Relaxed crystal structures

Sc2Mn5 (I4/mmm), relaxed in r2SCAN:
{"group": "I4/mmm", "cell": {"a": 3.129, "c": 24.675}, "sites": [["Sc", "4e", 0, 0, 0.4197], ["Mn", "2a", 0, 0, 0], ["Mn", "4e", 0, 0, 0.1581], ["Mn", "4e", 0, 0, 0.2822]]}

Sc2Mn5 (Cm), relaxed in r2SCAN:
{"group": "Cm", "cell": {"a": 5.094, "b": 8.871, "c": 5.208, "beta": 90.51}, "sites": [["Sc", "4b", 0, 0.1689, 0], ["Mn", "2a", 0.0186, 0, 0.509], ["Mn", "2a", 0.5132, 0, 0.7782], ["Mn", "2a", 0.5158, 0, 0.2742], ["Mn", "4b", 0.2314, 0.2486, 0.5074]]}

Sc2Mn5 (P1), relaxed in r2SCAN:
{"group": "P1", "cell": {"a": 9.068, "b": 9.068, "c": 9.114, "alpha": 99.93, "beta": 99.03, "gamma": 99.67}, "sites": [["Sc", "1a", 0, 0, 0], ["Sc", "1a", 0.0234, 0.3191, 0.8904], ["Sc", "1a", 0.1304, 0.2828, 0.5691], ["Sc", "1a", 0.1675, 0.6099, 0.465], ["Sc", "1a", 0.2749, 0.575, 0.141], ["Sc", "1a", 0.4176, 0.8605, 0.717], ["Sc", "1a", 0.4565, 0.1797, 0.6039], ["Sc", "1a", 0.5942, 0.4599, 0.1818], ["Sc", "1a", 0.701, 0.4287, 0.857], ["Sc", "1a", 0.7395, 0.7505, 0.7488], ["Sc", "1a", 0.8465, 0.7168, 0.4257], ["Sc", "1a", 0.8739, 0.0393, 0.318], ["Mn", "1a", 0.0116, 0.669, 0.9458], ["Mn", "1a", 0.0724, 0.294, 0.2276], ["Mn", "1a", 0.0725, 0.8079, 0.7349], ["Mn", "1a", 0.088, 0.8032, 0.2245], ["Mn", "1a", 0.1527, 0.9548, 0.5173], ["Mn", "1a", 0.216, 0.09, 0.302], ["Mn", "1a", 0.2161, 0.5819, 0.7973], ["Mn", "1a", 0.2252, 0.0888, 0.7994], ["Mn", "1a", 0.2968, 0.2373, 0.0893], ["Mn", "1a", 0.3116, 0.8953, 0.0339], ["Mn", "1a", 0.3586, 0.3783, 0.8789], ["Mn", "1a", 0.3613, 0.8676, 0.374], ["Mn", "1a", 0.3694, 0.3723, 0.3688], ["Mn", "1a", 0.4409, 0.5262, 0.6621], ["Mn", "1a", 0.4984, 0.1496, 0.9464], ["Mn", "1a", 0.5015, 0.6623, 0.4494], ["Mn", "1a", 0.5139, 0.6593, 0.9454], ["Mn", "1a", 0.5452, 0.1344, 0.2793], ["Mn", "1a", 0.5795, 0.8138, 0.2348], ["Mn", "1a", 0.6399, 0.952, 0.0265], ["Mn", "1a", 0.645, 0.4344, 0.5097], ["Mn", "1a", 0.6562, 0.9468, 0.5124], ["Mn", "1a", 0.723, 0.0956, 0.8046], ["Mn", "1a", 0.7873, 0.2344, 0.5922], ["Mn", "1a", 0.7883, 0.7251, 0.0871], ["Mn", "1a", 0.7957, 0.2312, 0.0824], ["Mn", "1a", 0.8697, 0.3835, 0.3771], ["Mn", "1a", 0.929, 0.5218, 0.1636], ["Mn", "1a", 0.931, 0.0108, 0.6581], ["Mn", "1a", 0.9409, 0.5172, 0.6546]]}

Sc2Mn5 (C2), relaxed in r2SCAN:
{"group": "C2", "cell": {"a": 9.05, "b": 5.146, "c": 34.804, "beta": 94.11}, "sites": [["Sc", "4c", 0.0358, 0, 0.617], ["Sc", "4c", 0.0466, 0.4991, 0.1385], ["Sc", "4c", 0.0795, 0.5273, 0.2309], ["Sc", "4c", 0.1291, 0.9992, 0.8922], ["Sc", "4c", 0.1622, 0.0277, 0.9846], ["Sc", "4c", 0.2112, 0.499, 0.6459], ["Sc", "4c", 0.2445, 0.5279, 0.7382], ["Mn", "2a", 0, 0.5386, 0], ["Mn", "4c", 0.0151, 0.0041, 0.5352], ["Mn", "4c", 0.0165, 0.519, 0.5684], ["Mn", "4c", 0.0222, 0.2645, 0.3081], ["Mn", "4c", 0.0219, 0.7624, 0.3081], ["Mn", "4c", 0.0632, 0.0134, 0.1848], ["Mn", "4c", 0.0827, 0.0382, 0.7535], ["Mn", "4c", 0.1044, 0.2634, 0.0616], ["Mn", "4c", 0.1044, 0.7634, 0.0616], ["Mn", "4c", 0.1285, 0.4944, 0.3701], ["Mn", "4c", 0.1456, 0.5134, 0.9384], ["Mn", "4c", 0.1652, 0.4921, 0.4989], ["Mn", "4c", 0.1869, 0.2633, 0.8152], ["Mn", "4c", 0.1868, 0.7636, 0.8152], ["Mn", "4c", 0.2087, 0.9884, 0.1232], ["Mn", "4c", 0.2285, 0.0158, 0.6922], ["Mn", "4c", 0.2357, 0.2705, 0.4318], ["Mn", "4c", 0.2356, 0.7789, 0.4322]]}

ScMn5 (Amm2), relaxed in r2SCAN:
{"group": "Amm2", "cell": {"a": 4.314, "b": 9.158, "c": 5.024}, "sites": [["Sc", "2a", 0, 0, 0], ["Mn", "2b", 0.5, 0, 0.4984], ["Mn", "4d", 0, 0.1719, 0.5097], ["Mn", "4e", 0.5, 0.2186, 0.1841]]}

Sc2Mn5 (P1), relaxed in r2SCAN:
{"group": "P1", "cell": {"a": 5.212, "b": 5.213, "c": 30.33, "alpha": 94.68, "beta": 90.25, "gamma": 119.95}, "sites": [["Sc", "1a", 0, 0, 0], ["Sc", "1a", 0.021, 0.0676, 0.1067], ["Sc", "1a", 0.1339, 0.2931, 0.4294], ["Sc", "1a", 0.1827, 0.376, 0.5381], ["Sc", "1a", 0.2445, 0.4881, 0.7116], ["Sc", "1a", 0.2709, 0.5485, 0.8202], ["Sc", "1a", 0.3953, 0.7766, 0.1432], ["Sc", "1a", 0.4217, 0.8573, 0.2499], ["Sc", "1a", 0.6196, 0.24, 0.8566], ["Sc", "1a", 0.6533, 0.3106, 0.9636], ["Sc", "1a", 0.7496, 0.5196, 0.2863], ["Sc", "1a", 0.7887, 0.6055, 0.393], ["Mn", "1a", 0.0243, 0.5388, 0.0555], ["Mn", "1a", 0.0852, 0.1884, 0.268], ["Mn", "1a", 0.1218, 0.7604, 0.9102], ["Mn", "1a", 0.1333, 0.2805, 0.9079], ["Mn", "1a", 0.1487, 0.8226, 0.4828], ["Mn", "1a", 0.1984, 0.7393, 0.6245], ["Mn", "1a", 0.2522, 0.0493, 0.339], ["Mn", "1a", 0.262, 0.0095, 0.7686], ["Mn", "1a", 0.2714, 0.5737, 0.3376], ["Mn", "1a", 0.341, 0.6699, 0.9819], ["Mn", "1a", 0.3907, 0.303, 0.1939], ["Mn", "1a", 0.4765, 0.9644, 0.4111], ["Mn", "1a", 0.4976, 0.5175, 0.0539], ["Mn", "1a", 0.5168, 0.0427, 0.0508], ["Mn", "1a", 0.5212, 0.4174, 0.6251], ["Mn", "1a", 0.5433, 0.0714, 0.5564], ["Mn", "1a", 0.5891, 0.1519, 0.6928], ["Mn", "1a", 0.6345, 0.8149, 0.483], ["Mn", "1a", 0.6442, 0.7741, 0.9123], ["Mn", "1a", 0.6466, 0.3364, 0.481], ["Mn", "1a", 0.7085, 0.4222, 0.1251], ["Mn", "1a", 0.7385, 0.9951, 0.7666], ["Mn", "1a", 0.7465, 0.5093, 0.7668], ["Mn", "1a", 0.7796, 0.0704, 0.3422], ["Mn", "1a", 0.8651, 0.7393, 0.5568], ["Mn", "1a", 0.8964, 0.1148, 0.6248], ["Mn", "1a", 0.8972, 0.8017, 0.1991], ["Mn", "1a", 0.9215, 0.8305, 0.6932], ["Mn", "1a", 0.9222, 0.3305, 0.1965], ["Mn", "1a", 0.9606, 0.9092, 0.8385]]}

Sc2Mn5 (P1), relaxed in r2SCAN:
{"group": "P1", "cell": {"a": 5.179, "b": 5.205, "c": 15.224, "alpha": 83.48, "beta": 87.43, "gamma": 60.65}, "sites": [["Sc", "1a", 0, 0, 0], ["Sc", "1a", 0.0117, 0.9294, 0.2148], ["Sc", "1a", 0.3448, 0.2358, 0.2887], ["Sc", "1a", 0.3579, 0.17, 0.5017], ["Sc", "1a", 0.672, 0.4694, 0.5759], ["Sc", "1a", 0.6929, 0.3999, 0.7907], ["Mn", "1a", 0.0135, 0.4595, 0.1102], ["Mn", "1a", 0.0168, 0.8206, 0.5387], ["Mn", "1a", 0.0493, 0.7262, 0.8267], ["Mn", "1a", 0.1594, 0.4459, 0.6814], ["Mn", "1a", 0.1825, 0.9523, 0.6778], ["Mn", "1a", 0.3131, 0.3523, 0.9601], ["Mn", "1a", 0.3416, 0.7092, 0.3901], ["Mn", "1a", 0.3789, 0.0484, 0.8306], ["Mn", "1a", 0.5104, 0.4485, 0.1128], ["Mn", "1a", 0.526, 0.9576, 0.1081], ["Mn", "1a", 0.6447, 0.6745, 0.9638], ["Mn", "1a", 0.6635, 0.58, 0.2522], ["Mn", "1a", 0.6774, 0.9438, 0.6821], ["Mn", "1a", 0.8493, 0.6915, 0.3998], ["Mn", "1a", 0.8674, 0.1995, 0.3967]]}

Sc2Mn7 (P1), relaxed in r2SCAN:
{"group": "P1", "cell": {"a": 5.025, "b": 5.159, "c": 6.688, "alpha": 99.3, "beta": 94.24, "gamma": 119}, "sites": [["Sc", "1a", 0, 0, 0], ["Sc", "1a", 0.1251, 0.164, 0.5085], ["Mn", "1a", 0.0608, 0.5887, 0.253], ["Mn", "1a", 0.3244, 0.6303, 0.9118], ["Mn", "1a", 0.4914, 0.8555, 0.602], ["Mn", "1a", 0.5429, 0.085, 0.256], ["Mn", "1a", 0.5549, 0.5789, 0.2523], ["Mn", "1a", 0.6615, 0.3078, 0.9042], ["Mn", "1a", 0.8376, 0.538, 0.596]]}

Sc2Mn5 (P-1), relaxed in r2SCAN:
{"group": "P-1", "cell": {"a": 5.178, "b": 5.229, "c": 53.91, "alpha": 88.65, "beta": 89.24, "gamma": 60.83}, "sites": [["Sc", "2i", 0.129, 0.1394, 0.431], ["Sc", "2i", 0.1397, 0.1595, 0.1286], ["Sc", "2i", 0.1462, 0.1494, 0.3668], ["Sc", "2i", 0.156, 0.1704, 0.9506], ["Sc", "2i", 0.161, 0.1603, 0.188], ["Sc", "2i", 0.1897, 0.1781, 0.654], ["Sc", "2i", 0.1936, 0.1697, 0.8911], ["Sc", "2i", 0.2099, 0.1811, 0.7132], ["Sc", "2i", 0.4574, 0.4899, 0.2672], ["Sc", "2i", 0.4893, 0.4996, 0.9703], ["Sc", "2i", 0.4944, 0.4893, 0.2077], ["Mn", "1a", 0, 0, 0], ["Mn", "1c", 0, 0.5, 0], ["Mn", "1d", 0.5, 0, 0], ["Mn", "2i", 0.0242, 0.0104, 0.7626], ["Mn", "2i", 0.0243, 0.5104, 0.7626], ["Mn", "2i", 0.1114, 0.1544, 0.277], ["Mn", "2i", 0.1134, 0.6548, 0.3949], ["Mn", "2i", 0.1277, 0.6274, 0.4736], ["Mn", "2i", 0.1349, 0.1301, 0.4855], ["Mn", "2i", 0.1504, 0.6599, 0.1583], ["Mn", "2i", 0.1597, 0.1753, 0.8021], ["Mn", "2i", 0.1748, 0.67, 0.9209], ["Mn", "2i", 0.1898, 0.1649, 0.0396], ["Mn", "2i", 0.1997, 0.6797, 0.6834], ["Mn", "2i", 0.2088, 0.1963, 0.5644], ["Mn", "2i", 0.3002, 0.3189, 0.3167], ["Mn", "2i", 0.3003, 0.82, 0.3165], ["Mn", "2i", 0.3252, 0.33, 0.0791], ["Mn", "2i", 0.3252, 0.8299, 0.0791], ["Mn", "2i", 0.3496, 0.3401, 0.8417], ["Mn", "2i", 0.3496, 0.8401, 0.8417], ["Mn", "2i", 0.3703, 0.867, 0.5273], ["Mn", "2i", 0.3732, 0.8509, 0.6038], ["Mn", "2i", 0.3752, 0.3749, 0.5196], ["Mn", "2i", 0.3795, 0.3432, 0.6051], ["Mn", "2i", 0.4606, 0.495, 0.1187], ["Mn", "2i", 0.4623, 0.4776, 0.4349], ["Mn", "2i", 0.4756, 0.9897, 0.2374], ["Mn", "2i", 0.4894, 0.4859, 0.3561]]}

Sc2Mn5 (C2), relaxed in r2SCAN:
{"group": "C2", "cell": {"a": 9.066, "b": 5.179, "c": 15.152, "beta": 96.02}, "sites": [["Sc", "4c", 0.0206, 0, 0.1031], ["Sc", "4c", 0.1987, 0.4867, 0.1798], ["Sc", "4c", 0.2317, 0.4895, 0.3916], ["Mn", "2a", 0, 0.5118, 0], ["Mn", "4c", 0.024, 0.2419, 0.7126], ["Mn", "4c", 0.0246, 0.7371, 0.712], ["Mn", "4c", 0.0758, 0.9901, 0.4359], ["Mn", "4c", 0.0999, 0.4889, 0.5698], ["Mn", "4c", 0.1403, 0.4883, 0.8529], ["Mn", "4c", 0.2084, 0.9853, 0.2794], ["Mn", "4c", 0.2482, 0.7381, 0.0051]]}

Sc2Mn5 (C2), relaxed in r2SCAN:
{"group": "C2", "cell": {"a": 9.021, "b": 5.287, "c": 29.689, "beta": 95.58}, "sites": [["Sc", "4c", 0.022, 0, 0.0524], ["Sc", "4c", 0.075, 0.0104, 0.2393], ["Sc", "4c", 0.1741, 0.0114, 0.5204], ["Sc", "4c", 0.1977, 0.5151, 0.0909], ["Sc", "4c", 0.2047, 0.0114, 0.6239], ["Sc", "4c", 0.2308, 0.5115, 0.1975], ["Mn", "2a", 0, 0.4874, 0], ["Mn", "2b", 0, 0.5114, 0.5], ["Mn", "4c", 0.0251, 0.267, 0.8546], ["Mn", "4c", 0.0248, 0.7563, 0.8552], ["Mn", "4c", 0.0489, 0.5113, 0.6424], ["Mn", "4c", 0.0687, 0.2656, 0.4275], ["Mn", "4c", 0.0687, 0.7574, 0.4274], ["Mn", "4c", 0.0959, 0.5112, 0.7831], ["Mn", "4c", 0.1062, 0.5111, 0.2891], ["Mn", "4c", 0.1105, 0.0115, 0.3411], ["Mn", "4c", 0.1444, 0.5129, 0.925], ["Mn", "4c", 0.1625, 0.2642, 0.7123], ["Mn", "4c", 0.1627, 0.7578, 0.7123], ["Mn", "4c", 0.1973, 0.5115, 0.5709], ["Mn", "4c", 0.2054, 0.014, 0.1465], ["Mn", "4c", 0.2485, 0.2626, 0.0024]]}
